Relaxed crystal structures

Co2Ge (P63/mmc), no spin, relaxed in r2SCAN:
{"group": "P6_3/mmc", "cell": {"a": 3.956, "c": 4.941}, "sites": [["Co", "2a", 0, 0, 0], ["Co", "2c", "1/3", "2/3", 0.25], ["Ge", "2d", "1/3", "2/3", 0.75]]}
